Relaxed structures from a DFT study of these cases:
- bis(cyclopentadienyl)ruthenium adsorbed on a full inhibitor layer of butanethiol (bound by BuSH → C4H9S* + ½ H2; 5.7 per nm²) on bare Ru(0001)
- the reaction [C4H9S]* + RuCp2 → C5H5* + [C4H9S]Ru(C5H5) (RuCp2 = bis(cyclopentadienyl)ruthenium) at a full inhibitor layer of butanethiol (bound by BuSH → C4H9S* + ½ H2; 5.7 per nm²) on bare Ru(0001)
- the reaction RuCp2 → C10H9Ru* + H* (by C-H scission; RuCp2 = bis(cyclopentadienyl)ruthenium) at a full inhibitor layer of butanethiol (bound by BuSH → C4H9S* + ½ H2; 5.7 per nm²) on bare Ru(0001)
- bis(cyclopentadienyl)ruthenium adsorbed on a full inhibitor layer of butanethiol (bound by BuSH → C4H9S* + ½ H2; 5.7 per nm²), less one molecule per cell, on bare Ru(0001)
- the reaction RuCp2 → C10H9Ru* + H* (by C-H scission; RuCp2 = bis(cyclopentadienyl)ruthenium) at a full inhibitor layer of butanethiol (bound by BuSH → C4H9S* + ½ H2; 5.7 per nm²), less one molecule per cell, on bare Ru(0001)
- the reaction [C4H9S]* + RuCp2 → C5H5* + [C4H9S]Ru(C5H5) (RuCp2 = bis(cyclopentadienyl)ruthenium) at a full inhibitor layer of butanethiol (bound by BuSH → C4H9S* + ½ H2; 5.7 per nm²), less one molecule per cell, on bare Ru(0001)

They can include metastable forms and reference structures, such as a clean host or a free molecule. Learned potentials proposed many of the starting structures, and made any amorphous part.

A molecule (C9H14RuS), relaxed in r2SCAN+rVV10:
25
C9H14RuS
C -0.84 -1.482 2.415
C -0.654 0.019 2.58
C -0.223 0.693 1.281
C -0.005 2.192 1.308
S 0.496 2.64 -0.391
H -1.148 -1.951 3.35
H -1.602 -1.699 1.663
H 0.088 -1.956 2.089
H 0.098 0.223 3.349
H -1.585 0.479 2.923
H 0.736 0.199 0.965
H -1.018 0.462 0.52
H 0.779 2.47 2.018
H -0.919 2.725 1.585
Ru 0.343 0.485 -1.062
C 0.089 0.361 -3.138
C -0.655 -0.715 -2.532
C 0.263 -1.569 -1.857
C 1.566 -1.009 -1.989
C 1.469 0.177 -2.802
H -0.322 1.157 -3.739
H -1.724 -0.854 -2.589
H 0.007 -2.446 -1.283
H 2.473 -1.41 -1.563
H 2.29 0.809 -3.103

A slab (C42H82Ru101S8), relaxed in r2SCAN+rVV10 with the first 50 atoms held:
233
Lattice="13.485 0 0 -6.7425 11.6784 0 0 0 30" pbc="T T F"
Ru 0 1.557 6
Ru 2.697 1.557 6
Ru 5.394 1.557 6
Ru 8.091 1.557 6
Ru 10.788 1.557 6
Ru -1.349 3.893 6
Ru 1.348 3.893 6
Ru 4.045 3.893 6
Ru 6.742 3.893 6
Ru 9.439 3.893 6
Ru -2.697 6.229 6
Ru 0 6.229 6
Ru 2.697 6.229 6
Ru 5.394 6.229 6
Ru 8.091 6.229 6
Ru -4.046 8.564 6
Ru -1.349 8.564 6
Ru 1.348 8.564 6
Ru 4.045 8.564 6
Ru 6.742 8.564 6
Ru -5.394 10.9 6
Ru -2.697 10.9 6
Ru 0 10.9 6
Ru 2.697 10.9 6
Ru 5.394 10.9 6
Ru 1.348 0.779 8.126
Ru 4.045 0.779 8.126
Ru 6.742 0.779 8.126
Ru 9.439 0.779 8.126
Ru 12.136 0.779 8.126
Ru 0 3.114 8.126
Ru 2.697 3.114 8.126
Ru 5.394 3.114 8.126
Ru 8.091 3.114 8.126
Ru 10.788 3.114 8.126
Ru -1.349 5.45 8.126
Ru 1.348 5.45 8.126
Ru 4.045 5.45 8.126
Ru 6.742 5.45 8.126
Ru 9.439 5.45 8.126
Ru -2.697 7.786 8.126
Ru 0 7.786 8.126
Ru 2.697 7.786 8.126
Ru 5.394 7.786 8.126
Ru 8.091 7.786 8.126
Ru -4.046 10.121 8.126
Ru -1.349 10.121 8.126
Ru 1.348 10.121 8.126
Ru 4.045 10.121 8.126
Ru 6.742 10.121 8.126
Ru 5.387 1.557 10.24
Ru 8.092 1.552 10.249
Ru 10.788 1.558 10.233
Ru -1.358 3.89 10.241
Ru 6.738 3.899 10.247
Ru -2.702 6.238 10.216
Ru -0.006 6.226 10.233
Ru 5.401 6.234 10.245
Ru -4.043 8.573 10.231
Ru 4.053 8.562 10.235
Ru 2.702 10.906 10.232
Ru 0.009 1.544 10.256
Ru 2.683 1.56 10.262
Ru 1.359 3.885 10.252
Ru 4.042 3.89 10.256
Ru 9.442 3.893 10.252
Ru 2.699 6.232 10.265
Ru 8.094 6.231 10.254
Ru -1.352 8.554 10.251
Ru 1.356 8.558 10.257
Ru 6.74 8.567 10.261
Ru -5.389 10.909 10.255
Ru -2.706 10.901 10.254
Ru 0.005 10.907 10.25
Ru 5.393 10.901 10.264
Ru 1.351 0.77 12.31
Ru 4.021 0.768 12.326
Ru 6.783 0.779 12.319
Ru 9.454 0.763 12.313
Ru 12.183 0.75 12.348
Ru 0.012 3.114 12.311
Ru 5.409 3.101 12.318
Ru 10.788 3.104 12.319
Ru 8.083 3.159 12.315
Ru 4.046 5.42 12.32
Ru 9.431 5.423 12.315
Ru -1.355 5.45 12.292
Ru 1.325 5.469 12.306
Ru 6.74 5.465 12.279
Ru -2.701 7.761 12.309
Ru 0.005 7.798 12.327
Ru 2.698 7.771 12.33
Ru 5.428 7.767 12.342
Ru 8.064 7.778 12.32
Ru -1.343 10.116 12.31
Ru 1.336 10.13 12.317
Ru 4.045 10.115 12.312
Ru -4.052 10.16 12.343
Ru 6.754 10.159 12.29
Ru 2.699 3.141 12.367
S 5.373 1.504 14.03
S -0.14 4.631 14.046
S -4.017 8.573 14.001
S 4.092 8.58 14.03
S 10.756 1.554 14.061
S 0.038 9.316 14.069
S 3.587 4.298 14.315
S 8.656 4.385 14.276
H 7.385 6.379 14.862
H 5.404 10.8 15.125
H 2.297 6.186 15.154
H 6.476 4.908 15.256
C 7.463 5.377 15.297
H 8.847 1.434 15.461
H -1.876 4.112 15.548
C 2.625 5.236 15.583
H 6.457 9.504 15.634
C 9.903 1.263 15.684
H 3.799 1.943 15.734
C -0.888 4.538 15.718
H -2.466 8.881 15.735
H -3.98 10.903 15.706
C 4.802 1.511 15.784
H 1.744 4.638 15.818
H -1.601 6.545 15.756
C -3.556 8.809 15.764
C 4.381 9.048 15.798
H 10.055 0.197 15.871
C 0.392 9.179 15.875
C 5.532 10.03 15.896
H 1.284 8.55 15.951
H 4.716 0.459 16.067
H 3.437 9.486 16.138
H 1.483 10.996 16.133
H -0.245 11.193 16.116
H -0.284 3.831 16.297
H -3.84 7.894 16.291
H 4.562 8.118 16.342
H -0.45 8.635 16.306
H 5.72 3.34 16.376
C -0.956 5.902 16.368
H 0.039 6.36 16.356
H -5.256 9.945 16.421
C -4.17 10.051 16.37
H 4.425 5.908 16.542
C 0.554 10.552 16.497
H 6.739 1.931 16.624
H 10.176 3.169 16.602
H 9.092 5.69 16.648
C 5.708 2.297 16.707
C 8.024 5.443 16.709
C 10.372 2.12 16.84
C 3.476 5.437 16.824
H 11.454 2.011 16.978
H 7.37 7.45 17.072
H 7.968 4.453 17.178
H 6.417 11.483 17.194
H 3.738 4.463 17.254
C 5.647 10.705 17.262
H 2.635 7.3 17.448
H 4.71 11.23 17.474
C 7.323 6.478 17.578
H 2.592 0.741 17.741
H 6.259 6.232 17.653
H -2.518 10.445 17.681
H -2.467 5.383 17.816
C -1.466 5.829 17.805
C -3.606 10.324 17.76
H 8.557 1.76 17.914
C 2.762 6.295 17.864
H -2.118 7.894 17.888
H 1.748 5.909 18.03
C 0.523 10.563 18.026
C 9.631 1.762 18.127
C 5.233 2.22 18.157
H 4.168 2.471 18.198
H 6.932 9.277 18.27
H 2.629 10.105 18.313
H 9.878 0.737 18.427
H -0.826 5.154 18.388
H -3.767 9.45 18.403
C 5.967 9.767 18.417
H -0.439 10.167 18.371
C -4.221 11.553 18.403
H 0.557 11.605 18.356
H 5.305 1.186 18.51
H -0.512 2.531 18.538
H 1.886 3.747 18.533
C -1.499 7.203 18.462
H -0.495 7.632 18.512
H 1.566 8.717 18.511
H 5.212 8.983 18.522
H -5.278 11.396 18.623
C 1.652 9.789 18.692
H 5.882 4.192 18.773
H 8.988 6.862 18.911
H 9.625 3.741 19.008
C 7.933 6.578 18.969
H 7.078 2.93 19.064
C 6.008 3.15 19.08
H 4.523 6.725 19.063
C 3.497 6.369 19.195
H 3.016 0.133 19.34
C 0.255 2.415 19.288
C 9.916 2.721 19.276
C 1.528 3.061 19.286
H 6.017 10.309 19.364
H 10.977 2.742 19.537
H 7.878 5.617 19.488
H -1.896 7.171 19.478
H 7.421 7.319 19.586
H 3.546 5.385 19.669
H 1.65 9.943 19.773
H 2.999 7.047 19.893
H 5.67 3.064 20.116
H 9.36 2.442 20.173
C 0.184 1.581 20.446
C 2.246 2.628 20.442
H 0.36 6.499 20.435
H -2 5.186 20.611
H 12.832 0.962 20.731
H 3.244 2.931 20.721
Ru 0.437 3.648 21.081
C 1.416 1.711 21.159
C 0.078 5.795 21.202
C -1.17 5.104 21.296
H 1.677 1.203 22.074
C 0.888 5.391 22.307
C -1.13 4.274 22.458
H 1.89 5.736 22.516
H -1.922 3.627 22.801
C 0.143 4.451 23.083
H 0.481 3.961 23.982

A slab (C42H82Ru101S8), relaxed in r2SCAN+rVV10 with the first 50 atoms held:
233
Lattice="13.485 0 0 -6.7425 11.6784 0 0 0 30" pbc="T T F"
Ru 0 1.557 6
Ru 2.697 1.557 6
Ru 5.394 1.557 6
Ru 8.091 1.557 6
Ru 10.788 1.557 6
Ru -1.349 3.893 6
Ru 1.348 3.893 6
Ru 4.045 3.893 6
Ru 6.742 3.893 6
Ru 9.439 3.893 6
Ru -2.697 6.229 6
Ru 0 6.229 6
Ru 2.697 6.229 6
Ru 5.394 6.229 6
Ru 8.091 6.229 6
Ru -4.046 8.564 6
Ru -1.349 8.564 6
Ru 1.348 8.564 6
Ru 4.045 8.564 6
Ru 6.742 8.564 6
Ru -5.394 10.9 6
Ru -2.697 10.9 6
Ru 0 10.9 6
Ru 2.697 10.9 6
Ru 5.394 10.9 6
Ru 1.348 0.779 8.126
Ru 4.045 0.779 8.126
Ru 6.742 0.779 8.126
Ru 9.439 0.779 8.126
Ru 12.136 0.779 8.126
Ru 0 3.114 8.126
Ru 2.697 3.114 8.126
Ru 5.394 3.114 8.126
Ru 8.091 3.114 8.126
Ru 10.788 3.114 8.126
Ru -1.349 5.45 8.126
Ru 1.348 5.45 8.126
Ru 4.045 5.45 8.126
Ru 6.742 5.45 8.126
Ru 9.439 5.45 8.126
Ru -2.697 7.786 8.126
Ru 0 7.786 8.126
Ru 2.697 7.786 8.126
Ru 5.394 7.786 8.126
Ru 8.091 7.786 8.126
Ru -4.046 10.121 8.126
Ru -1.349 10.121 8.126
Ru 1.348 10.121 8.126
Ru 4.045 10.121 8.126
Ru 6.742 10.121 8.126
Ru 5.387 1.559 10.239
Ru 8.093 1.552 10.248
Ru 10.788 1.56 10.232
Ru -1.36 3.891 10.241
Ru 6.737 3.899 10.247
Ru -2.702 6.237 10.215
Ru -0.005 6.226 10.232
Ru 5.401 6.234 10.244
Ru -4.042 8.574 10.231
Ru 4.056 8.563 10.234
Ru 0.005 10.907 10.249
Ru 2.702 10.905 10.229
Ru 0.01 1.544 10.256
Ru 2.683 1.561 10.262
Ru 1.362 3.883 10.251
Ru 4.042 3.888 10.256
Ru 9.444 3.893 10.252
Ru 2.699 6.232 10.263
Ru 8.095 6.231 10.255
Ru -1.351 8.553 10.251
Ru 1.357 8.558 10.258
Ru 6.741 8.566 10.263
Ru -5.388 10.908 10.254
Ru -2.706 10.9 10.254
Ru 5.393 10.899 10.263
Ru 12.186 0.75 12.346
Ru 1.352 0.77 12.309
Ru 4.022 0.767 12.326
Ru 6.786 0.778 12.318
Ru 9.454 0.761 12.311
Ru 0.014 3.114 12.311
Ru 5.411 3.101 12.321
Ru 10.788 3.104 12.319
Ru 8.083 3.158 12.314
Ru 4.045 5.42 12.32
Ru 9.43 5.423 12.316
Ru -1.354 5.453 12.293
Ru 1.326 5.47 12.305
Ru 6.74 5.465 12.278
Ru -2.698 7.757 12.308
Ru 0.008 7.798 12.33
Ru 2.7 7.769 12.33
Ru 5.431 7.763 12.344
Ru 8.065 7.778 12.323
Ru -1.342 10.115 12.308
Ru 1.337 10.134 12.317
Ru 4.044 10.116 12.31
Ru -4.052 10.161 12.345
Ru 6.755 10.16 12.292
Ru 2.7 3.139 12.368
S 5.374 1.498 14.029
S -0.139 4.629 14.043
S -4.006 8.574 14.005
S 4.092 8.583 14.027
S 10.756 1.553 14.06
S 0.044 9.317 14.071
S 3.597 4.289 14.311
S 8.651 4.384 14.274
H 7.397 6.381 14.881
H 5.445 10.782 15.131
H 2.296 6.162 15.167
H 6.474 4.915 15.26
C 7.465 5.375 15.306
H 8.836 1.441 15.448
H -1.884 4.127 15.543
C 2.631 5.211 15.588
C 9.889 1.262 15.675
H 3.79 1.94 15.724
C -0.889 4.537 15.714
H -2.426 8.935 15.703
H 6.45 9.456 15.664
C 4.785 1.49 15.777
H 1.754 4.604 15.818
H -1.572 6.553 15.764
C -3.51 8.798 15.761
C 4.359 9.063 15.792
H -4.062 10.863 15.768
H 10.035 0.196 15.863
H 1.333 8.568 15.932
C 0.421 9.169 15.875
C 5.537 10.011 15.907
H 4.678 0.436 16.045
H 3.422 9.533 16.106
H 1.455 11.018 16.146
H -0.279 11.157 16.148
H -0.294 3.818 16.287
H -3.723 7.855 16.273
H -0.399 8.593 16.305
H 5.737 3.294 16.392
C -0.932 5.899 16.369
H 0.069 6.342 16.351
H 4.499 8.135 16.352
C -4.177 9.986 16.417
H -5.252 9.81 16.505
C 0.545 10.539 16.512
H 6.72 1.861 16.645
H 10.172 3.168 16.587
H 4.418 5.904 16.56
C 5.697 2.25 16.716
C 8.029 5.419 16.718
H 9.103 5.642 16.655
C 10.364 2.119 16.829
C 3.48 5.405 16.831
H 11.445 2.006 16.964
H 7.432 7.438 17.096
H 3.764 4.428 17.239
H 7.952 4.427 17.181
H 6.462 11.42 17.226
C 5.649 10.687 17.273
H 2.578 7.227 17.487
H 4.737 11.266 17.456
C 7.359 6.465 17.596
H 6.288 6.249 17.675
H -2.504 10.424 17.685
H 2.553 0.661 17.83
H -2.448 5.418 17.825
C -1.432 5.831 17.809
C -3.583 10.261 17.793
H 8.553 1.772 17.918
C 2.746 6.223 17.889
H -1.992 7.922 17.904
C 0.527 10.531 18.042
C 9.629 1.77 18.122
H 1.748 5.798 18.057
C 5.201 2.175 18.159
H 4.138 2.438 18.186
H 6.811 9.179 18.313
H 2.648 10.138 18.321
H 9.875 0.747 18.426
H -0.442 2.586 18.405
H -0.812 5.13 18.382
H -3.693 9.373 18.427
C 5.881 9.736 18.439
H -0.421 10.107 18.393
H 0.54 11.57 18.385
H 5.255 1.139 18.511
C -1.412 7.198 18.479
H -0.389 7.58 18.545
H 1.632 8.709 18.471
H 5.071 9.007 18.533
C -4.221 11.458 18.475
H 1.995 3.687 18.688
C 1.682 9.777 18.687
H -5.267 11.266 18.716
H 5.883 4.135 18.776
H 9.043 6.786 18.923
H 9.627 3.754 18.989
C 7.978 6.539 18.986
H 7.037 2.846 19.113
C 5.973 3.093 19.096
H 4.494 6.723 19.078
C 0.245 2.399 19.216
C 3.491 6.308 19.214
C 9.933 2.739 19.257
H 3.031 0.033 19.405
C 1.537 2.984 19.367
H 5.948 10.277 19.386
H 10.999 2.77 19.492
H 7.891 5.58 19.502
H -1.823 7.176 19.489
H 7.495 7.296 19.608
H 3.602 5.319 19.666
H 1.674 9.893 19.773
H 2.965 6.943 19.931
H 5.602 3.026 20.122
H 9.401 2.463 20.171
C 0.028 1.513 20.316
H 12.627 0.92 20.485
H -2.067 5.145 20.535
C 2.123 2.46 20.56
H 0.325 6.411 20.558
H 3.103 2.7 20.944
C 1.191 1.549 21.146
Ru 0.307 3.53 21.088
C -1.282 5.015 21.263
C -0.017 5.68 21.275
H 1.342 0.981 22.051
C -1.33 4.138 22.39
C 0.716 5.214 22.409
H 11.328 3.498 22.658
H 1.708 5.528 22.696
C -0.096 4.261 23.098
H 0.176 3.728 23.997

A slab (C32H72Ru100S8), relaxed in r2SCAN+rVV10 with the first 50 atoms held:
212
Lattice="13.485 0 0 -6.7425 11.6784 0 0 0 27.5" pbc="T T F"
Ru 0 1.557 6
Ru 2.697 1.557 6
Ru 5.394 1.557 6
Ru 8.091 1.557 6
Ru 10.788 1.557 6
Ru -1.349 3.893 6
Ru 1.348 3.893 6
Ru 4.045 3.893 6
Ru 6.742 3.893 6
Ru 9.439 3.893 6
Ru -2.697 6.229 6
Ru 0 6.229 6
Ru 2.697 6.229 6
Ru 5.394 6.229 6
Ru 8.091 6.229 6
Ru -4.046 8.564 6
Ru -1.349 8.564 6
Ru 1.348 8.564 6
Ru 4.045 8.564 6
Ru 6.742 8.564 6
Ru -5.394 10.9 6
Ru -2.697 10.9 6
Ru 0 10.9 6
Ru 2.697 10.9 6
Ru 5.394 10.9 6
Ru 1.348 0.779 8.126
Ru 4.045 0.779 8.126
Ru 6.742 0.779 8.126
Ru 9.439 0.779 8.126
Ru 12.136 0.779 8.126
Ru 0 3.114 8.126
Ru 2.697 3.114 8.126
Ru 5.394 3.114 8.126
Ru 8.091 3.114 8.126
Ru 10.788 3.114 8.126
Ru -1.349 5.45 8.126
Ru 1.348 5.45 8.126
Ru 4.045 5.45 8.126
Ru 6.742 5.45 8.126
Ru 9.439 5.45 8.126
Ru -2.697 7.786 8.126
Ru 0 7.786 8.126
Ru 2.697 7.786 8.126
Ru 5.394 7.786 8.126
Ru 8.091 7.786 8.126
Ru -4.046 10.121 8.126
Ru -1.349 10.121 8.126
Ru 1.348 10.121 8.126
Ru 4.045 10.121 8.126
Ru 6.742 10.121 8.126
Ru 5.39 1.553 10.242
Ru 8.097 1.551 10.223
Ru 10.794 1.557 10.229
Ru -2.697 6.236 10.249
Ru -0.006 6.223 10.241
Ru 5.4 6.235 10.229
Ru 8.083 6.232 10.249
Ru -4.043 8.571 10.236
Ru 4.052 8.565 10.234
Ru 6.741 8.564 10.243
Ru 0.009 10.904 10.243
Ru 2.703 10.907 10.241
Ru 0.013 1.55 10.251
Ru 2.68 1.559 10.257
Ru -1.352 3.887 10.262
Ru 1.355 3.887 10.255
Ru 4.041 3.889 10.259
Ru 6.733 3.9 10.253
Ru 9.451 3.887 10.255
Ru 2.696 6.233 10.27
Ru -1.349 8.55 10.25
Ru 1.356 8.558 10.26
Ru -5.388 10.91 10.261
Ru -2.702 10.902 10.268
Ru 5.398 10.904 10.255
Ru 12.178 0.749 12.341
Ru 1.339 0.778 12.31
Ru 4.013 0.764 12.328
Ru 6.774 0.776 12.297
Ru 9.415 0.757 12.307
Ru 0.005 3.137 12.337
Ru 5.399 3.1 12.316
Ru 10.789 3.111 12.325
Ru 8.081 3.15 12.297
Ru -1.342 5.441 12.326
Ru 4.051 5.424 12.308
Ru 6.766 5.448 12.327
Ru 9.459 5.438 12.303
Ru 1.352 5.472 12.292
Ru -2.686 7.768 12.321
Ru 0.016 7.808 12.327
Ru 2.703 7.767 12.332
Ru 5.429 7.772 12.316
Ru 8.072 7.795 12.311
Ru -1.341 10.117 12.3
Ru 1.336 10.118 12.32
Ru 4.058 10.114 12.312
Ru -4.058 10.164 12.349
Ru 6.751 10.162 12.287
Ru 2.68 3.141 12.359
S 5.423 1.408 14.022
S 10.762 1.426 14.018
S -4.064 8.537 14
S 4.153 8.586 14.042
S 7.972 4.593 14.142
S 0.123 9.278 14.13
S -0.305 4.549 14.198
S 3.553 4.314 14.291
H 1.666 5.459 15.344
H -2.396 4.361 15.393
H 3.184 6.358 15.453
H 6.444 7.61 15.525
H 1.814 8.34 15.523
C -1.369 4.087 15.649
H 6.057 4.434 15.569
C 2.731 5.37 15.565
H 3.717 11.341 15.558
H -1.318 11.354 15.61
C 10.748 0.703 15.716
C 5.561 0.752 15.731
H -1.299 3.002 15.728
C 7.097 4.13 15.719
C 0.779 8.615 15.735
H 5.296 9.828 15.707
H 7.137 3.041 15.772
C -4.108 8.257 15.814
C 4.757 8.88 15.773
H 9.139 7.195 15.915
H 0.217 7.696 15.926
H -1.991 8.118 15.866
H 6.594 0.929 16.044
H 11.783 0.739 16.069
H -4.938 8.855 16.193
H 3.547 1.171 16.33
H 8.776 1.297 16.299
C 5.675 7.791 16.286
H 5.131 6.847 16.407
H 3.867 9.02 16.394
H -2.613 9.675 16.391
C -2.78 8.593 16.458
H 1.204 10.519 16.64
C 4.564 1.366 16.687
C 9.805 1.413 16.66
H 4.682 2.454 16.696
H 10.015 2.488 16.658
H 7.867 5.847 16.745
H -0.891 5.848 16.789
C -0.877 4.758 16.915
C 7.732 4.778 16.931
C 0.641 9.606 16.873
C 2.973 4.801 16.951
H -0.406 9.908 16.962
H 2.448 3.844 17.06
H 8.733 4.361 17.086
H 0.167 4.476 17.086
H 4.038 4.575 17.076
H 6.774 9.196 17.483
C 6.322 8.205 17.609
H 7.149 7.522 17.819
H 1.475 6.001 17.919
H 3.059 6.728 17.877
H -2.889 7.052 17.95
C -2.686 8.129 17.911
H 10.74 4.682 17.981
C 2.539 5.778 18.036
C 4.747 0.811 18.096
C 9.934 0.869 18.08
C -1.705 4.373 18.138
H 5.932 5.105 18.052
H -2.066 11.397 18.065
H 2.935 11.481 18.086
H -1.722 3.281 18.23
C 6.892 4.598 18.195
H -1.652 8.255 18.248
H 2.184 8.887 18.203
C 1.098 9.03 18.212
H 6.657 3.535 18.332
H 0.67 8.029 18.334
H 10.985 0.927 18.39
H 5.763 1.033 18.444
H -4.667 8.678 18.628
H 4.553 8.923 18.662
H 2.712 1.139 18.759
H 8.014 1.59 18.782
C 5.385 8.229 18.808
H -3.457 9.937 18.838
C -3.619 8.857 18.871
H 4.964 7.239 18.997
C 3.731 1.37 19.081
C 9.068 1.631 19.07
H 3.818 2.456 19.15
H 9.359 2.683 19.094
H 7.806 6.204 19.338
H 1.075 10.914 19.294
C -1.172 4.985 19.426
C 7.576 5.141 19.443
C 2.806 5.274 19.446
H -1.144 6.075 19.361
C 0.691 9.898 19.395
H -0.398 9.968 19.467
H 2.266 4.344 19.641
H -0.155 4.643 19.629
H 8.518 4.623 19.635
H 3.87 5.069 19.597
H 5.914 8.54 19.712
H -3.459 8.527 19.9
H 3.869 0.957 20.083
H 9.155 1.234 20.083
H 2.498 6.005 20.198
H -1.793 4.718 20.284
H 6.946 5.024 20.327
H 1.063 9.49 20.336

A slab (C42H82Ru101S8), relaxed in r2SCAN+rVV10 with the first 50 atoms held:
233
Lattice="13.485 0 0 -6.7425 11.6784 0 0 0 30" pbc="T T F"
Ru 0 1.557 6
Ru 2.697 1.557 6
Ru 5.394 1.557 6
Ru 8.091 1.557 6
Ru 10.788 1.557 6
Ru -1.349 3.893 6
Ru 1.348 3.893 6
Ru 4.045 3.893 6
Ru 6.742 3.893 6
Ru 9.439 3.893 6
Ru -2.697 6.229 6
Ru 0 6.229 6
Ru 2.697 6.229 6
Ru 5.394 6.229 6
Ru 8.091 6.229 6
Ru -4.046 8.564 6
Ru -1.349 8.564 6
Ru 1.348 8.564 6
Ru 4.045 8.564 6
Ru 6.742 8.564 6
Ru -5.394 10.9 6
Ru -2.697 10.9 6
Ru 0 10.9 6
Ru 2.697 10.9 6
Ru 5.394 10.9 6
Ru 1.348 0.779 8.126
Ru 4.045 0.779 8.126
Ru 6.742 0.779 8.126
Ru 9.439 0.779 8.126
Ru 12.136 0.779 8.126
Ru 0 3.114 8.126
Ru 2.697 3.114 8.126
Ru 5.394 3.114 8.126
Ru 8.091 3.114 8.126
Ru 10.788 3.114 8.126
Ru -1.349 5.45 8.126
Ru 1.348 5.45 8.126
Ru 4.045 5.45 8.126
Ru 6.742 5.45 8.126
Ru 9.439 5.45 8.126
Ru -2.697 7.786 8.126
Ru 0 7.786 8.126
Ru 2.697 7.786 8.126
Ru 5.394 7.786 8.126
Ru 8.091 7.786 8.126
Ru -4.046 10.121 8.126
Ru -1.349 10.121 8.126
Ru 1.348 10.121 8.126
Ru 4.045 10.121 8.126
Ru 6.742 10.121 8.126
Ru 5.392 1.545 10.248
Ru 8.085 1.551 10.216
Ru 10.791 1.556 10.231
Ru 1.346 3.884 10.248
Ru -2.697 6.23 10.238
Ru -0.005 6.216 10.225
Ru 2.695 6.234 10.249
Ru 5.409 6.236 10.234
Ru 8.081 6.231 10.249
Ru -4.044 8.569 10.241
Ru -1.338 8.553 10.228
Ru 1.356 8.554 10.249
Ru 4.056 8.564 10.231
Ru 0.009 10.906 10.245
Ru 2.7 10.899 10.228
Ru 2.68 1.548 10.261
Ru 0.007 1.563 10.263
Ru -1.352 3.894 10.273
Ru 4.054 3.882 10.253
Ru 6.736 3.896 10.259
Ru 9.444 3.886 10.253
Ru 6.74 8.566 10.256
Ru -5.385 10.917 10.278
Ru -2.703 10.9 10.267
Ru 5.404 10.906 10.255
Ru 4.052 0.772 12.324
Ru 6.749 0.789 12.311
Ru 9.402 0.765 12.266
Ru 12.085 0.753 12.347
Ru 2.682 3.108 12.311
Ru 5.397 3.104 12.314
Ru 8.065 3.135 12.303
Ru 10.768 3.111 12.318
Ru 4.065 5.434 12.289
Ru 6.778 5.44 12.325
Ru 9.451 5.449 12.291
Ru -1.344 5.453 12.332
Ru 1.412 5.452 12.317
Ru -2.679 7.766 12.289
Ru 0.008 7.804 12.291
Ru 2.709 7.785 12.318
Ru 5.434 7.768 12.323
Ru 8.096 7.781 12.315
Ru -4.036 10.125 12.328
Ru -1.339 10.095 12.292
Ru 1.342 10.107 12.311
Ru 4.053 10.109 12.302
Ru 6.757 10.129 12.3
Ru 1.344 0.758 12.439
Ru -0.046 3.204 12.395
H -0.026 1.645 13.289
S 4.12 8.579 14.04
S 5.447 1.372 14.13
S 10.634 1.377 14.062
S 2.822 4.666 14.063
S -3.986 8.34 14.065
S 0.139 9.25 14.123
S 7.968 4.573 14.165
S -0.525 4.585 14.318
C 1.355 0.188 14.43
H 6.481 10.297 14.566
C -6.087 10.734 14.974
H 1.782 7.94 15.224
H 3.083 1.288 15.259
H 10.732 4.331 15.308
H 2.831 11.315 15.302
C 2.412 0.451 15.354
H 6.019 5.179 15.434
H -3.532 6.466 15.479
C 0.777 8.231 15.532
H -1.618 11.147 15.531
C 10.127 0.522 15.623
H 6.418 3.466 15.613
C -1.736 4.101 15.632
C 6.828 4.477 15.641
H 0.166 7.325 15.554
H 6.765 0.102 15.671
C 5.708 0.375 15.695
H -1.636 3.02 15.72
C -3.744 7.512 15.707
H 6.23 7.668 15.75
C 2.518 5.186 15.792
C 4.466 8.858 15.846
H 1.433 5.307 15.858
H 2.989 6.169 15.867
H 4.93 9.844 15.903
C -5.311 10.162 16.033
H 11.065 0.218 16.09
H 8.351 1.655 16.052
H -1.684 7.821 16.07
H 8.778 7.566 16.215
H 3.491 8.904 16.338
H -2.636 9.256 16.272
C -4.213 11.047 16.275
C 5.381 7.802 16.433
C 9.312 1.425 16.527
H 4.867 6.835 16.47
C -2.625 8.186 16.48
H 9.821 2.388 16.643
H 7.962 9.251 16.56
H 4.102 4.04 16.707
H -1.338 5.892 16.75
Ru 0.721 0.308 16.806
H 2.521 3.266 16.762
C 0.754 8.986 16.841
H 1.436 9.841 16.775
C 3.033 4.232 16.852
C -1.339 4.811 16.918
C 7.546 4.788 16.939
H 8.004 5.78 16.877
C 5.336 1.065 16.993
H 4.295 1.402 16.974
H -0.242 9.405 17.011
H -3.459 10.938 17.035
H 5.948 1.963 17.126
H 8.368 4.081 17.086
H -0.299 4.556 17.147
H 11.753 1.887 17.242
H 6.368 9.172 17.743
C 12.562 1.415 17.762
H 2.143 7.685 17.839
C 5.891 8.194 17.822
H 1.736 11.575 17.78
C 9.11 0.78 17.896
H 0.608 3.041 17.937
H 10.293 4.973 18.011
H 5.766 5.42 17.972
H 0.47 7.232 18.046
C -2.661 7.941 17.99
C 1.144 8.096 18.014
H -1.731 10.87 18.015
C 0.31 2.026 18.133
C -2.216 4.491 18.13
C 6.613 4.749 18.146
H 6.676 7.49 18.113
H 5.046 11.013 18.114
C 5.546 0.132 18.189
C 12.579 0.06 18.215
H 11.062 3.422 18.173
H 6.18 3.749 18.238
C 2.793 4.859 18.226
H 3.309 5.823 18.249
H -2.739 6.871 18.172
H 10.07 0.415 18.265
H 1.728 5.099 18.332
H -0.143 11.534 18.252
H -1.696 8.248 18.41
H -4.764 8.347 18.405
H 7.593 2.17 18.588
H 4.017 8.92 18.666
H -3.71 9.724 18.704
C 1.092 1.051 18.815
C -3.775 8.636 18.766
C 8.523 1.718 18.937
C 4.84 8.248 18.922
C -6.396 11.513 18.865
H 4.41 7.263 19.121
H 2.082 1.189 19.214
H 9.222 2.528 19.157
H 4.291 3.729 19.316
H 1.791 9.686 19.345
H -6.07 10.59 19.322
C 3.244 4.019 19.41
C -1.568 4.901 19.447
C 7.311 5.127 19.446
H -1.266 5.95 19.442
H 7.756 6.123 19.381
C 1.116 8.826 19.35
C 5.097 0.729 19.514
H 4.031 0.955 19.498
H 2.653 3.109 19.495
H -0.674 4.3 19.634
H 0.112 9.201 19.572
H 5.625 1.659 19.733
H 8.115 4.427 19.679
H -3.725 8.362 19.823
H 8.311 1.197 19.873
H 5.275 8.609 19.856
H 1.418 8.171 20.17
H 5.281 0.04 20.341
H 3.132 4.571 20.346
H -2.247 4.753 20.29
H 6.614 5.128 20.287
